Relaxed point defects in AgZn2AlSe4 (I-4)

Each is one defect in a periodic cell, named by the atoms that it adds and removes. Nearby atoms may have rearranged, and its site needn't be the most stable one. Unless it was free, the lattice is the bulk crystal's, which may come from another functional.

Zn in place of one Se atom (Ag6Al6Se23Zn13, charge +3, atomic moments summing to 0.5 μB), loosely relaxed in r2SCAN:
48
Lattice="2.8655 -8.5965 -5.7605 2.8655 8.5965 -5.7605 8.5965 -2.8655 5.7605" pbc="T T T"
Zn 5.696 -2.774 -8.545
Se 10.008 -1.31 -7.3
Se 7.144 1.353 -7.3
Se 4.363 4.345 -7.273
Se 7.051 -4.335 -7.194
Se 4.317 -1.291 -7.22
Zn 5.64 -5.77 -5.767
Zn 5.833 -0.026 -5.826
Ag 8.626 2.837 -5.755
Ag 2.882 -2.867 -5.735
Ag 8.632 -2.84 -5.745
Ag 3.153 2.866 -5.522
Se 7.069 -7.067 -4.274
Se 12.784 -1.416 -4.265
Se 10.201 1.324 -4.275
Se 7 4.357 -4.265
Se 4.389 7.093 -4.272
Se 4.401 -4.334 -4.245
Se 7.085 -1.404 -4.221
Se 10.095 -4.263 -4.141
Se 4.492 1.196 -4.118
Al 5.083 3.281 -3.337
Zn 8.159 2.408 -3.005
Al 5.718 -8.554 -2.948
Zn 2.891 -5.753 -2.938
Al 5.749 -2.904 -2.882
Zn 8.761 -0.245 -2.946
Zn 8.564 -5.74 -2.831
Al 11.467 -2.792 -2.797
Zn 2.748 -0.029 -2.828
Se 4.312 -1.48 -1.573
Se 9.751 3.987 -1.648
Se 10.004 -7.23 -1.514
Se 7.215 -4.183 -1.477
Se 1.385 1.463 -1.458
Se 10.096 -1.445 -1.343
Zn 2.822 -2.727 -0.179
Zn 8.689 -8.689 -0.129
Zn 8.641 -2.889 -0.007
Ag 11.312 5.575 -0.031
Ag 5.542 -0.245 0.276
Zn 8.928 3.176 0.482
Se 9.916 -4.295 1.535
Se 7.335 -1.499 1.529
Se 10.021 1.418 1.594
Al 8.668 -5.799 2.875
Zn 5.683 -2.697 2.86
Al 8.584 -0.002 2.937

Zn in place of one Se atom (Ag6Al6Se23Zn13, charge -1, atomic moments summing to 0.5 μB), relaxed in r2SCAN:
48
Lattice="2.8655 -8.5965 -5.7605 2.8655 8.5965 -5.7605 8.5965 -2.8655 5.7605" pbc="T T T"
Zn 5.78 -2.82 -8.557
Se 7.11 -4.435 -7.3
Se 10.054 -1.35 -7.316
Se 7.133 1.341 -7.277
Se 4.39 4.529 -7.331
Se 4.342 -1.322 -7.231
Ag 8.629 -2.945 -5.812
Zn 5.745 -5.751 -5.746
Zn 5.724 0.032 -5.736
Ag 8.583 2.88 -5.716
Se 4.315 1.451 -4.354
Se 6.991 4.498 -4.437
Se 7.116 -7.16 -4.272
Se 7.08 -1.432 -4.31
Se 10.159 1.342 -4.324
Se 4.335 7.191 -4.277
Se 4.426 -4.324 -4.207
Se 10.122 -4.316 -4.153
Se 12.81 -1.425 -4.246
Al 5.757 2.926 -3.054
Al 5.724 -8.582 -2.91
Zn 2.864 -5.723 -2.878
Al 5.751 -2.808 -2.865
Zn 8.564 -0.041 -2.891
Zn 2.908 0.054 -2.881
Al 11.378 2.859 -2.917
Zn 8.551 5.644 -2.913
Zn 8.56 -5.712 -2.847
Al 11.476 -2.86 -2.833
Zn 7.485 1.871 -1.788
Se 9.647 3.864 -1.578
Se 10.005 -7.296 -1.521
Se 7.195 -4.161 -1.483
Se 10.015 -1.524 -1.498
Se 4.473 -1.281 -1.477
Se 1.429 1.4 -1.379
Ag 11.149 5.482 -0.157
Zn 2.908 -2.607 -0.116
Ag 11.442 0.164 -0.113
Zn 8.617 -8.646 -0.036
Ag 11.449 -5.755 0.018
Zn 8.641 -2.856 0.026
Ag 6.325 0.397 -0.022
Zn 8.071 2.218 0.543
Se 9.934 -4.255 1.561
Se 7.283 -1.524 1.58
Se 10.023 1.406 1.707
Al 8.651 -0.096 2.97

Zn in place of one Se atom (Ag6Al6Se23Zn13, charge -3, atomic moments summing to 0.5 μB), loosely relaxed in r2SCAN:
48
Lattice="2.8655 -8.5965 -5.7605 2.8655 8.5965 -5.7605 8.5965 -2.8655 5.7605" pbc="T T T"
Zn 5.796 -2.85 -8.571
Zn 5.673 2.834 -8.546
Se 4.401 -1.309 -7.253
Se 10.156 -1.228 -7.274
Se 4.329 4.467 -7.254
Se 7.127 -4.366 -7.247
Se 7.17 1.366 -7.215
Ag 8.805 -2.928 -5.874
Zn 5.797 -5.739 -5.77
Ag 2.899 -2.873 -5.802
Zn 5.73 0.027 -5.694
Zn 5.81 5.708 -5.687
Ag 3.046 -8.38 -5.608
Se 7.175 -7.221 -4.382
Se 6.965 -1.659 -4.429
Se 4.306 1.433 -4.354
Se 4.316 -4.474 -4.266
Se 10.222 -4.334 -4.222
Se 12.752 -1.357 -4.195
Se 4.457 7.164 -4.198
Se 10.044 1.398 -4.071
Se 7.016 4.346 -4.125
Zn 8.596 -5.742 -2.973
Al 5.631 -2.959 -2.957
Zn 2.848 0.007 -3.014
Al 5.792 -8.524 -2.875
Al 11.483 -2.898 -2.828
Al 5.716 2.586 -2.606
Zn 7.972 -0.488 -2.454
Zn 7.773 1.71 -1.691
Se 9.995 -7.25 -1.553
Se 7.169 -4.211 -1.577
Se 4.174 -1.595 -1.624
Se 1.522 1.595 -1.605
Se 10.033 -1.633 -1.49
Se 10.219 4.493 -1.509
Ag 5.854 0.31 -0.964
Ag 11.344 0.097 -0.058
Zn 8.749 2.983 -0.099
Zn 8.54 -2.83 0.005
Zn 8.548 -8.417 0.104
Ag 5.768 -5.64 0.128
Se 9.892 -4.283 1.44
Se 7.195 -1.301 1.365
Se 10.003 1.585 1.595
Zn 5.799 -2.808 2.79
Al 8.613 0.043 2.795
Al 8.551 -5.672 2.888

Zn in place of one Ag atom (Ag5Al6Se24Zn13, charge +1), relaxed in r2SCAN:
48
Lattice="2.8655 -8.5965 -5.7605 2.8655 8.5965 -5.7605 8.5965 -2.8655 5.7605" pbc="T T T"
Zn 5.73 -0.003 -11.517
Zn 5.688 -2.872 -8.652
Se 7.083 -4.409 -7.296
Se 4.345 -1.326 -7.283
Se 10.031 -1.326 -7.301
Se 7.113 1.336 -7.271
Se 4.356 4.367 -7.291
Ag 8.563 -2.874 -5.781
Ag 2.874 2.844 -5.765
Zn 5.724 -5.728 -5.741
Zn 5.717 0.007 -5.74
Se 7.07 -7.127 -4.263
Se 4.403 -4.326 -4.253
Se 10.119 -4.338 -4.264
Se 12.85 -1.463 -4.35
Se 4.325 7.184 -4.337
Se 7.06 -1.389 -4.245
Se 4.382 1.384 -4.211
Se 10.154 1.403 -4.227
Se 7.053 4.362 -4.222
Al 5.715 -8.558 -2.899
Zn 2.898 -5.741 -2.909
Zn 8.593 -5.729 -2.889
Al 5.743 -2.865 -2.876
Al 11.467 -2.9 -2.901
Zn 2.866 -0.033 -2.862
Zn 8.604 -0.011 -2.892
Al 5.728 2.867 -2.871
Se 9.982 -7.263 -1.517
Se 7.211 -4.203 -1.519
Se 4.277 -1.531 -1.503
Se 10.021 -1.543 -1.549
Se 7.249 1.566 -1.529
Se 1.391 1.459 -1.424
Se 10.071 4.257 -1.422
Zn 8.571 -8.581 -0.03
Ag 5.727 -5.719 0.01
Ag 11.463 -5.727 -0.012
Zn 2.877 -2.876 -0.027
Zn 8.607 -2.862 -0.027
Ag 5.769 0.023 -0.027
Zn 8.603 2.856 0.041
Se 9.934 -4.246 1.509
Se 7.266 -1.484 1.505
Se 9.923 1.425 1.531
Al 8.644 -5.727 2.884
Zn 5.733 -2.84 2.882
Al 8.557 -0.02 2.893

Al in place of one Se atom (Ag6Al7Se23Zn12, charge +1), relaxed in r2SCAN:
48
Lattice="2.8655 -8.5965 -5.7605 2.8655 8.5965 -5.7605 8.5965 -2.8655 5.7605" pbc="T T T"
Zn 5.86 -2.834 -8.504
Se 7.183 -4.497 -7.266
Se 10.007 -1.358 -7.322
Se 7.125 1.345 -7.345
Se 4.37 4.51 -7.346
Se 4.362 -1.379 -7.204
Ag 8.606 -2.912 -5.767
Zn 11.42 -0.051 -5.816
Zn 5.739 0.062 -5.806
Ag 8.513 2.884 -5.772
Zn 5.732 -5.79 -5.746
Se 6.963 4.517 -4.495
Se 4.32 1.403 -4.356
Se 7.166 -7.183 -4.318
Se 7.022 -1.417 -4.285
Se 10.023 1.339 -4.281
Se 4.321 7.163 -4.295
Se 4.432 -4.328 -4.232
Se 12.737 -1.405 -4.244
Se 10.097 -4.32 -4.119
Zn 8.884 -0.488 -3.166
Al 5.685 2.968 -3.179
Al 5.724 -8.589 -2.961
Zn 2.853 -5.715 -2.933
Zn 2.886 0.011 -2.856
Al 11.364 2.822 -2.904
Zn 8.531 -5.753 -2.816
Al 11.524 -2.909 -2.807
Al 5.709 -2.842 -2.826
Al 7.609 2.204 -1.722
Se 9.573 3.903 -1.618
Se 9.985 -7.289 -1.471
Se 7.187 -4.179 -1.478
Se 4.482 -1.267 -1.469
Se 10.065 -1.571 -1.416
Se 1.411 1.351 -1.359
Zn 2.877 -2.579 -0.18
Ag 11.483 0.181 -0.078
Ag 11.121 5.508 -0.073
Ag 6.478 0.606 -0.04
Ag 11.41 -5.732 0.076
Zn 8.557 -2.869 0.056
Zn 8.297 2.344 0.675
Se 7.246 -1.434 1.535
Se 9.858 -4.254 1.585
Se 10.086 1.336 1.809
Zn 5.614 -2.846 2.748
Al 8.621 -0.125 3.04

Al in place of one Se atom (Ag6Al7Se23Zn12, charge +3), loosely relaxed in r2SCAN:
48
Lattice="2.8655 -8.5965 -5.7605 2.8655 8.5965 -5.7605 8.5965 -2.8655 5.7605" pbc="T T T"
Zn 5.835 -2.891 -8.56
Se 4.397 -1.355 -7.269
Se 9.961 -1.307 -7.272
Se 7.135 1.388 -7.253
Se 4.4 4.397 -7.276
Se 7.169 -4.469 -7.222
Zn 5.676 -5.766 -5.786
Zn 5.714 0.062 -5.803
Ag 2.919 2.928 -5.793
Ag 8.562 -2.863 -5.741
Ag 2.898 -2.818 -5.746
Ag 14.245 -2.816 -5.666
Ag 8.547 2.925 -5.639
Se 7.052 -7.089 -4.261
Se 4.386 -4.35 -4.281
Se 6.988 -1.41 -4.271
Se 4.371 1.392 -4.273
Se 6.987 4.5 -4.282
Se 4.372 7.129 -4.266
Se 10.074 -4.285 -4.169
Se 12.704 -1.35 -4.206
Se 10.068 1.343 -4.144
Zn 8.822 -0.562 -3.089
Al 5.681 -8.53 -2.916
Zn 2.908 -5.732 -2.917
Al 5.706 -2.923 -2.894
Zn 2.819 0.032 -2.931
Al 8.209 2.538 -2.91
Al 5.666 2.848 -2.926
Zn 8.562 -5.77 -2.845
Al 11.492 -2.899 -2.801
Se 4.301 -1.443 -1.624
Se 9.766 4.036 -1.629
Se 10.003 -7.224 -1.49
Se 7.164 -4.235 -1.504
Se 1.419 1.466 -1.496
Se 10.052 -1.605 -1.376
Zn 8.682 -8.716 -0.173
Zn 2.839 -2.661 -0.16
Zn 8.547 -2.955 0.001
Ag 5.52 -0.247 0.248
Zn 8.946 3.16 0.519
Se 9.9 -4.285 1.52
Se 7.34 -1.456 1.513
Se 10.04 1.411 1.612
Zn 5.635 -2.606 2.786
Al 8.697 -5.769 2.91
Al 8.597 0.013 2.947

Al in place of one Se atom (Ag6Al7Se23Zn12, charge +5), loosely relaxed in r2SCAN:
48
Lattice="2.8655 -8.5965 -5.7605 2.8655 8.5965 -5.7605 8.5965 -2.8655 5.7605" pbc="T T T"
Ag 5.753 0.118 -11.3
Zn 5.683 -2.833 -8.531
Se 9.91 -1.305 -7.255
Se 7.085 1.318 -7.339
Se 7.062 -4.341 -7.176
Se 4.329 -1.355 -7.219
Se 4.394 4.297 -7.208
Zn 5.788 -0.026 -5.855
Zn 5.643 -5.775 -5.784
Ag 2.884 -2.876 -5.714
Ag 8.597 -2.856 -5.668
Ag 3.158 2.835 -5.476
Se 7.053 -7.079 -4.288
Se 4.385 -4.369 -4.254
Se 4.385 7.048 -4.256
Se 6.995 -1.427 -4.227
Se 12.662 -1.342 -4.205
Se 6.957 4.367 -4.22
Se 10.072 -4.293 -4.129
Se 4.508 1.15 -4.104
Se 10.014 1.3 -4.091
Al 8.665 3.057 -3.358
Al 4.93 3.278 -3.373
Al 5.697 -8.545 -2.979
Zn 2.888 -5.75 -2.959
Zn 8.844 -0.69 -3.021
Zn 8.547 -5.795 -2.851
Al 5.705 -2.954 -2.877
Al 11.477 -2.881 -2.769
Zn 2.736 -0.046 -2.839
Al 11.606 2.75 -2.802
Se 4.338 -1.453 -1.584
Se 9.819 4.083 -1.579
Se 10.008 -7.22 -1.505
Se 7.246 -4.186 -1.498
Se 1.404 1.471 -1.488
Se 10.154 -1.54 -1.269
Zn 8.746 -8.781 -0.261
Zn 2.728 -2.569 -0.299
Ag 5.729 -5.761 -0.212
Zn 8.644 -2.956 0.031
Ag 5.537 -0.247 0.296
Zn 8.871 3.117 0.512
Se 7.368 -1.476 1.493
Se 9.902 -4.358 1.564
Se 10.02 1.394 1.581
Zn 5.663 -2.45 2.832
Al 8.586 0.005 2.947

Al in place of one Se atom (Ag6Al7Se23Zn12, charge -1), relaxed in r2SCAN:
48
Lattice="2.8655 -8.5965 -5.7605 2.8655 8.5965 -5.7605 8.5965 -2.8655 5.7605" pbc="T T T"
Zn 5.759 -2.786 -8.578
Se 10.078 -1.362 -7.366
Se 4.391 4.528 -7.357
Se 7.033 -4.385 -7.279
Se 7.137 1.34 -7.287
Se 4.372 -1.302 -7.214
Ag 8.636 -2.936 -5.859
Zn 5.701 -5.743 -5.736
Zn 5.768 0.041 -5.69
Ag 8.594 2.871 -5.721
Se 6.971 4.483 -4.467
Se 10.239 1.319 -4.428
Se 7.093 -7.144 -4.28
Se 7.141 -1.422 -4.304
Se 12.842 -1.439 -4.282
Se 4.38 1.48 -4.292
Se 4.348 7.181 -4.309
Se 4.419 -4.293 -4.208
Se 10.11 -4.257 -4.133
Al 5.717 -8.585 -2.923
Zn 2.873 -5.72 -2.893
Zn 8.535 -5.688 -2.861
Al 5.781 -2.774 -2.888
Zn 2.929 0.086 -2.874
Al 5.74 3.021 -2.938
Al 11.522 -2.845 -2.822
Zn 8.643 0.028 -2.841
Al 7.635 1.902 -1.792
Se 9.616 3.815 -1.681
Se 10.036 -7.271 -1.581
Se 7.191 -4.147 -1.485
Se 10.073 -1.527 -1.501
Se 4.498 -1.256 -1.485
Se 1.405 1.4 -1.386
Zn 2.928 -2.609 -0.163
Ag 11.127 5.42 -0.19
Zn 8.681 -8.662 -0.116
Ag 11.512 0.127 -0.105
Ag 11.433 -5.727 0.01
Zn 8.661 -2.834 -0.012
Ag 6.325 0.496 -0.018
Zn 8.053 2.302 0.626
Se 7.295 -1.487 1.526
Se 9.943 -4.214 1.558
Se 10.04 1.42 1.661
Al 8.543 -5.774 2.759
Zn 5.68 -2.935 2.753
Al 8.673 -0.084 2.931

Al in place of one Se atom (Ag6Al7Se23Zn12, charge -3), relaxed in r2SCAN:
48
Lattice="2.8655 -8.5965 -5.7605 2.8655 8.5965 -5.7605 8.5965 -2.8655 5.7605" pbc="T T T"
Zn 5.764 -2.778 -8.565
Zn 5.719 2.861 -8.61
Se 7.117 -4.301 -7.289
Se 10.143 -1.26 -7.303
Se 4.312 4.409 -7.289
Se 4.38 -1.242 -7.24
Se 7.141 1.377 -7.221
Zn 5.834 -5.732 -5.822
Ag 2.93 -2.888 -5.823
Ag 8.76 -2.905 -5.826
Ag 2.966 -8.467 -5.718
Zn 5.751 0.05 -5.67
Se 7.033 -1.536 -4.36
Se 7.144 -7.184 -4.329
Se 4.391 -4.436 -4.292
Se 4.326 1.457 -4.328
Se 10.255 -4.276 -4.207
Se 12.788 -1.351 -4.234
Se 10.125 1.382 -4.218
Se 7.029 4.416 -4.247
Se 4.436 7.186 -4.216
Zn 8.648 -5.702 -3
Al 5.701 -2.912 -2.966
Zn 2.863 0.026 -3.01
Al 5.768 -8.51 -2.867
Al 11.47 -2.809 -2.819
Al 5.757 2.795 -2.787
Zn 8.236 -0.019 -2.684
Se 4.152 -1.625 -1.663
Se 10.031 -7.247 -1.597
Se 7.199 -4.212 -1.587
Se 1.525 1.577 -1.589
Se 9.974 -1.543 -1.527
Se 10.153 4.294 -1.492
Al 7.184 1.558 -1.295
Ag 5.799 -0.161 -0.31
Zn 8.66 2.854 -0.077
Zn 8.615 -8.465 0.002
Zn 2.86 -2.855 0.002
Zn 8.598 -2.868 -0.043
Ag 11.345 0.066 -0.04
Ag 5.766 -5.656 0.081
Se 9.936 -4.297 1.437
Se 7.28 -1.483 1.5
Se 10.023 1.584 1.594
Al 8.58 -5.721 2.837
Al 8.65 0.039 2.787
Zn 5.786 -2.903 2.876

Al in place of one Se atom (Ag6Al7Se23Zn12, charge +2, atomic moments summing to 0.5 μB), relaxed in r2SCAN:
48
Lattice="2.8655 -8.5965 -5.7605 2.8655 8.5965 -5.7605 8.5965 -2.8655 5.7605" pbc="T T T"
Zn 5.779 -2.856 -8.574
Zn 5.714 2.898 -8.618
Se 9.924 -1.356 -7.295
Se 7.116 1.345 -7.303
Se 7.094 -4.457 -7.222
Se 4.353 -1.399 -7.21
Se 4.387 4.491 -7.233
Zn 5.747 0.019 -5.781
Ag 2.932 2.912 -5.806
Zn 5.698 -5.832 -5.707
Ag 8.576 -2.935 -5.715
Ag 8.516 2.837 -5.679
Ag 14.149 -2.787 -5.64
Se 7.18 -7.266 -4.405
Se 6.969 4.479 -4.353
Se 4.379 1.362 -4.255
Se 4.324 7.164 -4.271
Se 4.387 -4.362 -4.22
Se 10.048 -4.423 -4.172
Se 7.023 -1.458 -4.22
Se 12.622 -1.332 -4.135
Se 9.827 1.35 -3.897
Al 5.712 -8.531 -2.976
Al 5.592 2.991 -3.029
Zn 8.449 -5.836 -2.867
Al 11.453 -3.005 -2.824
Al 5.682 -2.906 -2.808
Zn 2.869 -0.041 -2.833
Zn 8.633 -0.536 -2.74
Al 11.395 2.857 -2.741
Al 8.103 2.292 -2.366
Se 9.983 -7.27 -1.49
Se 7.157 -4.263 -1.461
Se 1.39 1.427 -1.466
Se 9.647 4.094 -1.523
Se 4.492 -1.3 -1.443
Se 10.081 -1.725 -1.311
Ag 6.804 0.639 -0.735
Zn 8.717 -8.849 -0.242
Zn 2.9 -2.579 -0.114
Ag 11.406 -5.726 0.096
Zn 8.492 -2.947 0.117
Zn 8.458 2.564 0.331
Se 7.184 -1.297 1.373
Se 9.829 -4.3 1.632
Se 10.03 1.372 1.638
Zn 5.599 -2.65 2.702
Al 8.585 -0.058 2.921

Al in place of one Se atom (Ag6Al7Se23Zn12, charge +4, atomic moments summing to 0.4 μB), loosely relaxed in r2SCAN:
48
Lattice="2.8655 -8.5965 -5.7605 2.8655 8.5965 -5.7605 8.5965 -2.8655 5.7605" pbc="T T T"
Zn 5.708 -2.814 -8.541
Se 9.958 -1.309 -7.294
Se 7.129 1.36 -7.319
Se 4.359 4.338 -7.26
Se 7.077 -4.343 -7.185
Se 4.344 -1.325 -7.218
Zn 5.652 -5.774 -5.779
Zn 5.834 -0.014 -5.849
Ag 2.888 -2.865 -5.726
Ag 14.259 -2.868 -5.659
Ag 8.629 -2.842 -5.703
Ag 3.167 2.859 -5.508
Se 7.068 -7.074 -4.284
Se 4.396 -4.35 -4.259
Se 7.004 4.387 -4.253
Se 4.385 7.075 -4.27
Se 7.049 -1.414 -4.222
Se 12.711 -1.365 -4.237
Se 10.09 1.332 -4.189
Se 10.087 -4.275 -4.128
Se 4.509 1.179 -4.124
Al 5.053 3.274 -3.347
Al 8.254 2.594 -3.051
Al 5.704 -8.54 -2.968
Zn 8.863 -0.521 -3.016
Zn 2.889 -5.739 -2.949
Al 5.729 -2.932 -2.883
Zn 8.56 -5.768 -2.84
Al 11.484 -2.844 -2.777
Zn 2.746 -0.031 -2.839
Se 4.323 -1.467 -1.588
Se 9.741 4.014 -1.637
Se 10.005 -7.223 -1.503
Se 7.214 -4.201 -1.493
Se 1.397 1.471 -1.479
Se 10.137 -1.509 -1.292
Zn 8.689 -8.717 -0.196
Zn 2.776 -2.653 -0.243
Ag 5.723 -5.741 -0.037
Zn 8.619 -2.93 -0.001
Ag 5.542 -0.242 0.269
Zn 8.913 3.155 0.513
Se 9.907 -4.314 1.539
Se 7.352 -1.478 1.506
Se 10.028 1.404 1.59
Zn 5.691 -2.585 2.841
Al 8.683 -5.795 2.904
Al 8.583 0.007 2.94

Al in place of one Se atom (Ag6Al7Se23Zn12, charge -2, atomic moments summing to 0.4 μB), relaxed in r2SCAN:
48
Lattice="2.8655 -8.5965 -5.7605 2.8655 8.5965 -5.7605 8.5965 -2.8655 5.7605" pbc="T T T"
Zn 5.74 -2.786 -8.629
Zn 5.73 2.863 -8.632
Se 7.038 -4.346 -7.308
Se 10.129 -1.321 -7.338
Se 4.402 4.52 -7.347
Se 4.383 -1.296 -7.245
Se 7.142 1.354 -7.242
Ag 8.704 -2.947 -5.893
Zn 5.74 -5.706 -5.757
Ag 2.887 -2.872 -5.779
Zn 5.75 0.043 -5.684
Ag 8.594 2.887 -5.652
Se 7.098 -1.497 -4.368
Se 4.306 1.498 -4.389
Se 6.979 4.478 -4.374
Se 12.851 -1.432 -4.267
Se 10.253 1.363 -4.349
Se 4.383 7.201 -4.275
Se 7.059 -7.108 -4.227
Se 4.407 -4.325 -4.211
Se 10.119 -4.289 -4.153
Al 5.728 -8.576 -2.87
Al 11.516 -2.866 -2.851
Al 5.755 -2.797 -2.894
Zn 8.582 -0.043 -2.862
Zn 2.951 0.074 -2.924
Al 5.685 2.941 -2.93
Zn 8.629 5.622 -2.927
Zn 8.56 -5.677 -2.85
Al 7.352 1.619 -1.752
Se 10.042 -7.262 -1.571
Se 9.838 3.981 -1.578
Se 7.177 -4.152 -1.479
Se 10.059 -1.555 -1.54
Se 4.434 -1.322 -1.503
Se 1.486 1.479 -1.456
Ag 11.413 0.176 -0.161
Ag 11.31 5.567 -0.191
Zn 8.688 -8.603 -0.053
Zn 2.931 -2.661 -0.118
Zn 8.658 -2.829 -0.015
Ag 6.153 0.37 0.068
Zn 8.044 2.327 0.407
Se 9.989 -4.216 1.503
Se 7.314 -1.506 1.551
Se 9.989 1.471 1.608
Al 8.583 -5.69 2.806
Al 8.675 -0.042 2.896

Al in place of one Ag atom (Ag5Al7Se24Zn12, charge +2), loosely relaxed in r2SCAN:
48
Lattice="2.8655 -8.5965 -5.7605 2.8655 8.5965 -5.7605 8.5965 -2.8655 5.7605" pbc="T T T"
Zn 5.644 -2.902 -8.617
Se 7.065 -4.422 -7.298
Se 4.349 -1.32 -7.282
Se 9.995 -1.326 -7.295
Se 7.107 1.344 -7.256
Se 4.356 4.35 -7.287
Ag 8.53 -2.888 -5.781
Ag 2.875 2.826 -5.769
Zn 5.74 -5.709 -5.697
Zn 5.717 0.003 -5.723
Ag 8.592 2.885 -5.731
Se 12.878 -1.496 -4.395
Se 4.284 7.216 -4.37
Se 7.083 -7.133 -4.267
Se 4.399 -4.304 -4.253
Se 10.109 -4.341 -4.276
Se 7.066 -1.385 -4.242
Se 4.379 1.386 -4.205
Se 10.167 1.404 -4.222
Se 7.034 4.376 -4.221
Al 5.715 -8.518 -2.887
Zn 2.942 -5.714 -2.889
Zn 8.581 -5.715 -2.887
Al 5.759 -2.861 -2.872
Al 11.451 -2.931 -2.896
Zn 2.92 -0.085 -2.881
Zn 8.611 -0.017 -2.9
Al 5.724 2.866 -2.866
Se 10.03 -1.544 -1.562
Se 9.979 -7.248 -1.52
Se 7.207 -4.209 -1.51
Se 4.306 -1.529 -1.481
Se 7.275 1.582 -1.547
Se 1.373 1.428 -1.391
Se 10.09 4.283 -1.393
Zn 8.55 -8.557 -0.07
Zn 2.889 -2.885 -0.062
Ag 11.459 -5.715 -0.02
Zn 8.619 -2.871 -0.043
Ag 5.811 0.051 -0.04
Zn 8.587 2.824 0.078
Se 9.943 -4.24 1.513
Se 7.265 -1.498 1.496
Se 9.924 1.394 1.541
Al 8.681 -5.74 2.87
Zn 5.687 -2.792 2.852
Al 8.517 -0.022 2.887
Al 8.592 -2.871 5.749

Al in place of one Zn atom (Ag6Al7Se24Zn11, charge +1), relaxed in r2SCAN:
48
Lattice="2.8655 -8.5965 -5.7605 2.8655 8.5965 -5.7605 8.5965 -2.8655 5.7605" pbc="T T T"
Zn 5.763 -2.895 -8.652
Al 8.613 -0.038 -8.629
Zn 5.68 2.882 -8.648
Se 7.125 -4.439 -7.279
Se 10.083 -1.336 -7.259
Se 4.336 4.414 -7.272
Se 4.356 -1.311 -7.24
Se 7.103 1.311 -7.231
Zn 5.729 -5.764 -5.755
Ag 8.607 -2.895 -5.787
Al 5.729 -0.003 -5.761
Ag 2.87 -2.884 -5.736
Se 7.036 -1.384 -4.29
Se 12.8 -1.402 -4.251
Se 4.418 1.371 -4.289
Se 10.135 1.399 -4.256
Se 7.045 -7.131 -4.214
Se 4.393 -4.371 -4.24
Se 10.14 -4.343 -4.23
Se 7.067 4.351 -4.25
Se 4.394 7.128 -4.237
Zn 8.6 -5.743 -2.873
Al 5.688 -2.884 -2.879
Al 11.444 -2.835 -2.889
Zn 2.835 -0.046 -2.879
Zn 8.609 0.044 -2.881
Al 5.769 2.876 -2.885
Se 10.006 -7.263 -1.514
Se 7.199 -4.18 -1.543
Se 4.258 -1.527 -1.517
Se 9.961 -1.531 -1.53
Se 1.492 1.53 -1.54
Se 7.198 1.527 -1.514
Se 9.987 4.198 -1.517
Zn 8.61 -8.585 0.001
Ag 5.746 -5.701 0.002
Zn 2.863 -2.859 0.006
Zn 8.572 -2.859 -0.001
Ag 0.014 0.005 -0.028
Ag 5.717 0.01 0.015
Ag 11.44 0.005 -0.032
Zn 8.602 2.872 -0.003
Se 9.915 -4.261 1.495
Se 7.263 -1.466 1.515
Se 9.934 1.482 1.52
Al 8.591 -5.723 2.879
Zn 5.74 -2.86 2.884
Al 8.601 -0.001 2.876

One Ag vacancy (Ag11Al12Se48Zn24, charge -1), relaxed in r2SCAN:
95
Lattice="-8.5965 -8.5965 -5.7605 8.5965 -8.5965 -5.7605 5.731 -5.731 11.5209" pbc="T T T"
Zn -0.039 -14.39 -8.704
Se 1.406 -15.857 -7.28
Se -1.389 -12.809 -7.303
Se 4.369 -12.769 -7.276
Zn 0.014 -17.196 -5.777
Ag -2.872 -14.313 -5.754
Ag 2.889 -14.323 -5.777
Zn 0.003 -11.484 -5.781
Zn 5.792 -11.399 -5.8
Se -7.185 -9.92 -4.357
Se 7.188 -7.266 -4.356
Se -1.323 -10.078 -4.26
Se -1.327 -15.806 -4.248
Se 4.411 -15.804 -4.238
Se 1.337 -12.86 -4.245
Se 7.059 -12.838 -4.238
Se 4.417 -10.068 -4.244
Se -4.415 -7.121 -4.243
Se 1.326 -7.122 -4.241
Zn 2.888 -17.215 -2.87
Al 0.002 -14.332 -2.882
Al 5.744 -14.32 -2.881
Zn -2.865 -11.467 -2.892
Zn 2.884 -11.459 -2.898
Zn 8.637 -11.389 -2.943
Al -5.772 -8.632 -2.925
Al -0.001 -8.604 -2.885
Al 5.779 -8.558 -2.923
Zn -2.872 -5.737 -2.891
Zn 2.861 -5.72 -2.869
Se 4.266 -18.744 -1.506
Se 1.483 -15.66 -1.522
Se 7.217 -15.656 -1.511
Se -1.473 -13.001 -1.52
Se 4.252 -13.005 -1.511
Se -4.267 -9.932 -1.537
Se 1.48 -9.932 -1.522
Se 7.2 -9.927 -1.516
Se -1.472 -7.276 -1.518
Se 4.273 -7.265 -1.532
Se 1.475 -4.183 -1.513
Ag 0.021 -17.2 0.015
Ag 5.741 -17.2 0.009
Zn 2.848 -14.319 0.017
Zn 8.626 -14.326 0.003
Ag 0.002 -11.459 0.005
Ag 5.74 -11.465 0.002
Zn -2.869 -8.614 -0.005
Zn 2.886 -8.599 -0.01
Ag -0.005 -5.721 0.001
Zn 2.937 -20.123 0.054
Zn 2.793 -2.794 0.052
Se 1.56 -18.694 1.515
Se 7.276 -18.685 1.518
Se 4.189 -15.722 1.519
Se 9.948 -15.712 1.541
Se -4.197 -12.938 1.524
Se 1.511 -12.943 1.545
Se 7.278 -12.939 1.521
Se -1.546 -10.005 1.532
Se 4.19 -10 1.525
Se 9.926 -9.987 1.523
Se 1.541 -7.214 1.512
Se 4.174 -4.237 1.509
Al 2.849 -17.196 2.889
Al 8.606 -17.208 2.868
Zn -0.078 -14.285 2.949
Zn 5.736 -14.336 2.875
Al -2.834 -11.513 2.928
Al 2.852 -11.469 2.89
Al 8.617 -11.475 2.894
Zn 0.002 -8.611 2.878
Zn 5.735 -8.605 2.877
Al 2.863 -5.723 2.875
Zn 11.535 -14.385 2.955
Se 1.371 -15.868 4.245
Se 7.13 -15.871 4.238
Se 4.349 -12.788 4.247
Se 7.131 -10.135 4.246
Se 4.34 -7.059 4.238
Se 1.385 -4.384 4.22
Se 10.095 -12.795 4.251
Se 1.37 -10.156 4.254
Se -1.54 -12.916 4.365
Zn -0.068 -11.534 5.713
Ag 2.85 -14.326 5.753
Ag 8.602 -14.327 5.759
Zn 5.723 -11.441 5.778
Ag 2.851 -8.6 5.75
Zn 5.736 -5.734 5.777
Ag 2.87 -2.871 5.764
Se 4.394 -10.05 7.295
Se 7.067 -7.135 7.28
Al 5.698 -8.554 8.688
Se 4.404 -7.156 10.129
